Relaxed structures from a DFT study of H2O2 adsorbed on fluorinated α-Al2O3(0001), with 15.3 bridging F per nm²

They can include metastable forms and reference structures, such as a clean host or a free molecule. Learned potentials proposed many of the starting structures, and made any amorphous part.

A slab (Al42F42H2O44), relaxed in r2SCAN+rVV10 with the first 28 atoms held:
130
Lattice="12.5758 0 0 -6.2879 10.891 0 0 0 23" pbc="T T F"
F 10.91 0.639 5
F 1.387 1.123 5.001
F 3.873 1.349 5.001
F 6.419 2.195 5.001
F 9.472 2.679 5
F -0.618 2.905 5
F 1.928 3.751 5
F 4.981 4.235 5
F 7.466 4.461 5
F -2.563 5.307 5
F 0.489 5.791 5
F 2.975 6.017 5
F 5.521 6.863 5
F -4.002 7.347 5
F -1.516 7.573 5
F 1.03 8.419 5.001
F 4.082 8.903 5
F 6.568 9.129 5
F -3.462 9.975 5
F -0.409 10.459 5
F 2.077 10.684 5
Al 5.391 1.038 5.824
Al 0.899 2.593 5.824
Al 8.984 4.149 5.824
Al 4.492 5.705 5.824
Al 0.001 7.261 5.824
Al -4.49 8.817 5.824
Al 3.594 10.373 5.824
Al 2.696 0.519 6.153
Al 10.78 2.075 6.153
Al 6.289 3.631 6.153
Al 1.797 5.186 6.152
Al -2.694 6.742 6.153
Al 5.391 8.298 6.152
Al 0.899 9.854 6.153
O 4.28 0.076 7.066
O 6.778 0.556 7.066
O 9.604 0.924 7.066
O -0.212 1.632 7.066
O 2.287 2.113 7.066
O 5.114 2.48 7.065
O 7.873 3.188 7.066
O 10.371 3.668 7.066
O 0.622 4.036 7.066
O 3.381 4.744 7.065
O 5.88 5.224 7.066
O 8.707 5.591 7.066
O -1.11 6.3 7.066
O 1.389 6.779 7.066
O 4.215 7.148 7.065
O 6.975 7.855 7.066
O -3.103 8.335 7.065
O -0.276 8.703 7.066
O 2.483 9.412 7.066
O 4.981 9.892 7.066
O -4.767 10.26 7.065
Al 0.001 0 7.88
Al 8.085 1.556 7.882
Al 3.595 3.112 7.879
Al -0.898 4.668 7.882
Al 7.188 6.224 7.885
Al 2.695 7.78 7.879
Al -1.796 9.335 7.882
Al 5.39 1.036 8.425
Al 0.899 2.594 8.426
Al 8.983 4.15 8.427
Al 4.493 5.705 8.423
Al 0 7.262 8.426
Al -4.49 8.816 8.425
Al 3.593 10.374 8.426
O 8.362 0.113 9.242
O 11.188 0.484 9.242
O 1.113 0.962 9.242
O 3.869 1.667 9.24
O 6.697 2.037 9.24
O 9.197 2.517 9.242
O -0.62 3.225 9.242
O 2.206 3.595 9.245
O 4.704 4.071 9.238
O 7.463 4.781 9.243
O -2.285 5.15 9.242
O 0.215 5.63 9.242
O 2.973 6.336 9.242
O 5.798 6.706 9.241
O 8.298 7.184 9.242
O -1.52 7.892 9.242
O 1.308 8.261 9.242
O 3.808 8.74 9.243
O 6.564 9.451 9.237
O -3.184 9.817 9.242
O -0.684 10.296 9.242
Al 2.695 0.517 10.163
Al 10.78 2.076 10.164
Al 6.289 3.628 10.158
Al 1.796 5.188 10.159
Al -2.695 6.741 10.165
Al 5.394 8.301 10.155
Al 0.899 9.855 10.164
Al -0.001 0.002 10.475
Al 8.085 1.558 10.479
Al 3.595 3.106 10.473
Al -0.897 4.668 10.479
Al 7.186 6.226 10.487
Al 2.695 7.782 10.473
Al -1.796 9.334 10.478
F 7.056 0.402 11.31
F 9.6 1.243 11.311
F -0.486 1.468 11.311
F 2.563 1.957 11.309
F 5.108 2.797 11.307
F 7.597 3.029 11.306
F -1.925 3.513 11.311
F 0.622 4.356 11.309
F 3.12 4.583 11.313
F 6.137 5.069 11.296
F 8.701 5.909 11.311
F -1.382 6.137 11.31
F 1.675 6.622 11.313
F 4.212 7.46 11.311
F 6.707 7.709 11.296
F -2.825 8.18 11.31
F -0.28 9.021 11.31
F 2.212 9.248 11.311
F 5.257 9.736 11.308
F -4.775 10.576 11.31
F -2.283 10.803 11.31
H 4.466 5.593 12.866
O 4.605 5.663 13.821
O 5.876 6.36 13.849
H 5.591 7.233 14.149

A slab (Al42F42H2O44), relaxed in r2SCAN+rVV10 with the first 28 atoms held:
130
Lattice="12.5758 0 0 -6.2879 10.891 0 0 0 23" pbc="T T F"
F 10.91 0.639 5
F 1.387 1.123 5.001
F 3.873 1.349 5.001
F 6.419 2.195 5.001
F 9.472 2.679 5
F -0.618 2.905 5
F 1.928 3.751 5
F 4.981 4.235 5
F 7.466 4.461 5
F -2.563 5.307 5
F 0.489 5.791 5
F 2.975 6.017 5
F 5.521 6.863 5
F -4.002 7.347 5
F -1.516 7.573 5
F 1.03 8.419 5.001
F 4.082 8.903 5
F 6.568 9.129 5
F -3.462 9.975 5
F -0.409 10.459 5
F 2.077 10.684 5
Al 5.391 1.038 5.824
Al 0.899 2.593 5.824
Al 8.984 4.149 5.824
Al 4.492 5.705 5.824
Al 0.001 7.261 5.824
Al -4.49 8.817 5.824
Al 3.594 10.373 5.824
Al 2.696 0.519 6.153
Al 10.78 2.075 6.152
Al 6.289 3.631 6.152
Al 1.797 5.186 6.153
Al -2.693 6.742 6.152
Al 5.39 8.298 6.152
Al 0.899 9.854 6.152
O 4.28 0.076 7.066
O 6.778 0.556 7.066
O 9.604 0.923 7.065
O -0.212 1.632 7.066
O 2.287 2.112 7.066
O 5.114 2.48 7.066
O 7.873 3.188 7.065
O 10.372 3.668 7.067
O 0.621 4.036 7.067
O 3.382 4.744 7.066
O 5.88 5.224 7.066
O 8.707 5.592 7.066
O -1.109 6.3 7.066
O 1.389 6.779 7.066
O 4.215 7.147 7.066
O 6.975 7.856 7.066
O -3.103 8.336 7.065
O -0.276 8.704 7.065
O 2.483 9.411 7.066
O 4.982 9.891 7.065
O -4.768 10.259 7.066
Al 0 0 7.882
Al 8.086 1.556 7.879
Al 3.594 3.112 7.881
Al -0.897 4.669 7.887
Al 7.187 6.224 7.88
Al 2.696 7.779 7.881
Al -1.795 9.335 7.88
Al 5.39 1.037 8.426
Al 0.899 2.594 8.427
Al 8.985 4.149 8.424
Al 4.493 5.705 8.425
Al 0.001 7.26 8.425
Al -4.491 8.818 8.425
Al 3.593 10.37 8.424
O 8.36 0.111 9.241
O 11.188 0.48 9.239
O 1.112 0.962 9.242
O 3.871 1.669 9.242
O 6.697 2.038 9.243
O 9.195 2.514 9.236
O -0.622 3.225 9.246
O 2.209 3.594 9.239
O 4.708 4.073 9.241
O 7.465 4.78 9.242
O -2.284 5.151 9.242
O 0.214 5.629 9.244
O 2.973 6.337 9.241
O 5.8 6.706 9.242
O 8.299 7.185 9.241
O -1.52 7.894 9.238
O 1.307 8.261 9.242
O 3.807 8.74 9.242
O 6.565 9.449 9.242
O -3.185 9.819 9.242
O -0.684 10.296 9.242
Al 2.695 0.52 10.164
Al 10.777 2.07 10.154
Al 6.289 3.631 10.161
Al 1.8 5.185 10.16
Al -2.693 6.744 10.153
Al 5.391 8.299 10.164
Al 0.898 9.852 10.162
Al 0 0.003 10.479
Al 8.083 1.552 10.473
Al 3.596 3.112 10.477
Al -0.892 4.666 10.492
Al 7.187 6.225 10.475
Al 2.696 7.779 10.476
Al -1.798 9.337 10.475
F 7.054 0.4 11.31
F 9.598 1.24 11.307
F -0.492 1.474 11.306
F 2.567 1.958 11.31
F 5.113 2.798 11.309
F 7.607 3.025 11.311
F -1.961 3.515 11.291
F 0.629 4.348 11.304
F 3.114 4.584 11.307
F 6.163 5.067 11.312
F 8.706 5.903 11.309
F -1.382 6.149 11.302
F 1.667 6.624 11.312
F 4.211 7.466 11.31
F 6.703 7.692 11.31
F -2.827 8.179 11.306
F -0.284 9.019 11.31
F 2.208 9.247 11.311
F 5.259 9.737 11.31
F -4.773 10.58 11.311
F -2.282 10.804 11.311
H 9.743 4.296 13.143
O -1.067 4.586 13.726
H -0.901 5.523 13.894
O -2.489 4.526 14.017

A slab (Al42F42H2O44), relaxed in r2SCAN+rVV10 with the first 28 atoms held:
130
Lattice="12.5758 0 0 -6.2879 10.891 0 0 0 23" pbc="T T F"
F 10.91 0.639 5
F 1.387 1.123 5.001
F 3.873 1.349 5.001
F 6.419 2.195 5.001
F 9.472 2.679 5
F -0.618 2.905 5
F 1.928 3.751 5
F 4.981 4.235 5
F 7.466 4.461 5
F -2.563 5.307 5
F 0.489 5.791 5
F 2.975 6.017 5
F 5.521 6.863 5
F -4.002 7.347 5
F -1.516 7.573 5
F 1.03 8.419 5.001
F 4.082 8.903 5
F 6.568 9.129 5
F -3.462 9.975 5
F -0.409 10.459 5
F 2.077 10.684 5
Al 5.391 1.038 5.824
Al 0.899 2.593 5.824
Al 8.984 4.149 5.824
Al 4.492 5.705 5.824
Al 0.001 7.261 5.824
Al -4.49 8.817 5.824
Al 3.594 10.373 5.824
Al 2.695 0.519 6.153
Al 10.781 2.075 6.152
Al 6.289 3.631 6.153
Al 1.797 5.186 6.152
Al -2.694 6.742 6.152
Al 5.391 8.299 6.152
Al 0.899 9.854 6.152
O 4.28 0.076 7.066
O 6.778 0.556 7.066
O 9.604 0.924 7.066
O -0.212 1.632 7.066
O 2.287 2.112 7.066
O 5.114 2.48 7.066
O 7.873 3.188 7.066
O 10.371 3.668 7.066
O 0.622 4.036 7.065
O 3.382 4.744 7.066
O 5.88 5.223 7.066
O 8.706 5.591 7.066
O -1.11 6.3 7.066
O 1.388 6.78 7.066
O 4.215 7.147 7.065
O 6.975 7.856 7.066
O -3.103 8.335 7.066
O -0.276 8.704 7.067
O 2.483 9.412 7.066
O 4.982 9.892 7.066
O -4.768 10.259 7.066
Al 0.002 0 7.886
Al 8.085 1.556 7.879
Al 3.594 3.112 7.882
Al -0.897 4.668 7.88
Al 7.187 6.224 7.881
Al 2.697 7.779 7.879
Al -1.796 9.335 7.882
Al 5.389 1.038 8.425
Al 0.9 2.592 8.425
Al 8.983 4.15 8.426
Al 4.492 5.704 8.425
Al 0.001 7.261 8.426
Al -4.491 8.818 8.427
Al 3.595 10.372 8.423
O 8.363 0.112 9.242
O 11.187 0.483 9.241
O 1.112 0.961 9.242
O 3.87 1.669 9.242
O 6.697 2.038 9.242
O 9.197 2.517 9.243
O -0.622 3.227 9.238
O 2.205 3.594 9.242
O 4.705 4.073 9.242
O 7.463 4.78 9.242
O -2.286 5.151 9.242
O 0.214 5.63 9.242
O 2.971 6.335 9.24
O 5.799 6.705 9.24
O 8.299 7.185 9.242
O -1.519 7.893 9.242
O 1.308 8.263 9.245
O 3.805 8.738 9.238
O 6.565 9.449 9.243
O -3.183 9.818 9.242
O -0.683 10.298 9.242
Al 2.694 0.518 10.165
Al 10.784 2.077 10.155
Al 6.288 3.632 10.164
Al 1.796 5.185 10.163
Al -2.695 6.743 10.164
Al 5.39 8.296 10.158
Al 0.898 9.855 10.158
Al 0 0.002 10.487
Al 8.084 1.558 10.473
Al 3.594 3.111 10.477
Al -0.899 4.669 10.475
Al 7.187 6.226 10.478
Al 2.697 7.774 10.474
Al -1.795 9.336 10.478
F 7.064 0.399 11.313
F 9.601 1.235 11.312
F -0.481 1.484 11.298
F 2.564 1.957 11.311
F 5.109 2.798 11.31
F 7.601 3.024 11.311
F -1.93 3.512 11.308
F 0.615 4.353 11.31
F 3.107 4.58 11.31
F 6.158 5.069 11.31
F 8.701 5.911 11.311
F -1.384 6.136 11.311
F 1.665 6.625 11.309
F 4.21 7.464 11.306
F 6.699 7.696 11.306
F -2.823 8.18 11.311
F -0.276 9.023 11.309
F 2.221 9.252 11.313
F 5.239 9.736 11.295
F -4.773 10.576 11.312
F -2.28 10.805 11.31
H 3.549 10.308 12.862
O 3.716 10.289 13.814
O 11.286 0.074 13.868
H 11.025 0.912 14.272

A slab (Al42F42H2O44), relaxed in r2SCAN+rVV10 with the first 28 atoms held:
130
Lattice="12.5758 0 0 -6.2879 10.891 0 0 0 23" pbc="T T F"
F 10.91 0.639 5
F 1.387 1.123 5.001
F 3.873 1.349 5.001
F 6.419 2.195 5.001
F 9.472 2.679 5
F -0.618 2.905 5
F 1.928 3.751 5
F 4.981 4.235 5
F 7.466 4.461 5
F -2.563 5.307 5
F 0.489 5.791 5
F 2.975 6.017 5
F 5.521 6.863 5
F -4.002 7.347 5
F -1.516 7.573 5
F 1.03 8.419 5.001
F 4.082 8.903 5
F 6.568 9.129 5
F -3.462 9.975 5
F -0.409 10.459 5
F 2.077 10.684 5
Al 5.391 1.038 5.824
Al 0.899 2.593 5.824
Al 8.984 4.149 5.824
Al 4.492 5.705 5.824
Al 0.001 7.261 5.824
Al -4.49 8.817 5.824
Al 3.594 10.373 5.824
Al 2.696 0.519 6.153
Al 10.78 2.075 6.152
Al 6.289 3.631 6.152
Al 1.797 5.187 6.152
Al -2.693 6.742 6.152
Al 5.39 8.298 6.152
Al 0.9 9.854 6.153
O 4.28 0.077 7.066
O 6.778 0.557 7.065
O 9.605 0.924 7.065
O -0.212 1.632 7.066
O 2.286 2.112 7.066
O 5.113 2.48 7.066
O 7.873 3.188 7.066
O 10.371 3.668 7.066
O 0.622 4.035 7.066
O 3.381 4.744 7.065
O 5.88 5.223 7.065
O 8.706 5.592 7.065
O -1.11 6.3 7.065
O 1.388 6.78 7.067
O 4.215 7.148 7.067
O 6.975 7.856 7.065
O -3.102 8.336 7.066
O -0.276 8.704 7.066
O 2.484 9.411 7.068
O 4.982 9.891 7.066
O -4.767 10.259 7.066
Al 0.001 0 7.88
Al 8.086 1.556 7.88
Al 3.593 3.112 7.88
Al -0.897 4.668 7.881
Al 7.187 6.224 7.878
Al 2.695 7.778 7.889
Al -1.795 9.336 7.882
Al 5.39 1.038 8.425
Al 0.899 2.593 8.426
Al 8.984 4.149 8.425
Al 4.49 5.706 8.424
Al 0.002 7.261 8.426
Al -4.488 8.817 8.424
Al 3.592 10.371 8.426
O 8.36 0.117 9.239
O 11.188 0.481 9.243
O 1.112 0.961 9.242
O 3.87 1.669 9.242
O 6.696 2.041 9.241
O 9.197 2.518 9.242
O -0.622 3.222 9.241
O 2.206 3.594 9.241
O 4.706 4.074 9.241
O 7.463 4.78 9.242
O -2.286 5.15 9.242
O 0.212 5.626 9.238
O 2.973 6.338 9.242
O 5.802 6.705 9.236
O 8.301 7.185 9.241
O -1.519 7.893 9.242
O 1.307 8.263 9.244
O 3.807 8.74 9.247
O 6.567 9.448 9.24
O -3.184 9.818 9.242
O -0.685 10.298 9.241
Al 5.394 8.297 10.148
Al 2.695 0.519 10.163
Al 10.779 2.074 10.163
Al 6.287 3.631 10.16
Al 1.795 5.187 10.159
Al -2.691 6.742 10.163
Al 0.898 9.858 10.16
Al 8.084 1.559 10.475
Al 3.593 3.112 10.476
Al -0.896 4.666 10.477
Al 7.192 6.224 10.471
Al 2.688 7.782 10.496
Al -1.795 9.335 10.478
Al 6.287 10.89 10.476
F 7.052 0.407 11.308
F 9.597 1.243 11.311
F -0.489 1.464 11.313
F 2.564 1.958 11.31
F 5.108 2.803 11.312
F 7.598 3.029 11.309
F -1.926 3.511 11.311
F 0.62 4.346 11.304
F 3.115 4.586 11.309
F 6.154 5.076 11.311
F 8.702 5.91 11.311
F -1.382 6.135 11.309
F 1.654 6.616 11.298
F 4.224 7.44 11.296
F 6.7 7.69 11.308
F -2.824 8.18 11.31
F -0.279 9.025 11.309
F 2.216 9.268 11.3
F 5.26 9.728 11.309
F -4.774 10.576 11.311
F -2.283 10.804 11.311
H 4.016 6.37 13.17
O 2.759 7.675 13.687
O 3.536 6.492 14.001
H 3.231 8.342 14.203
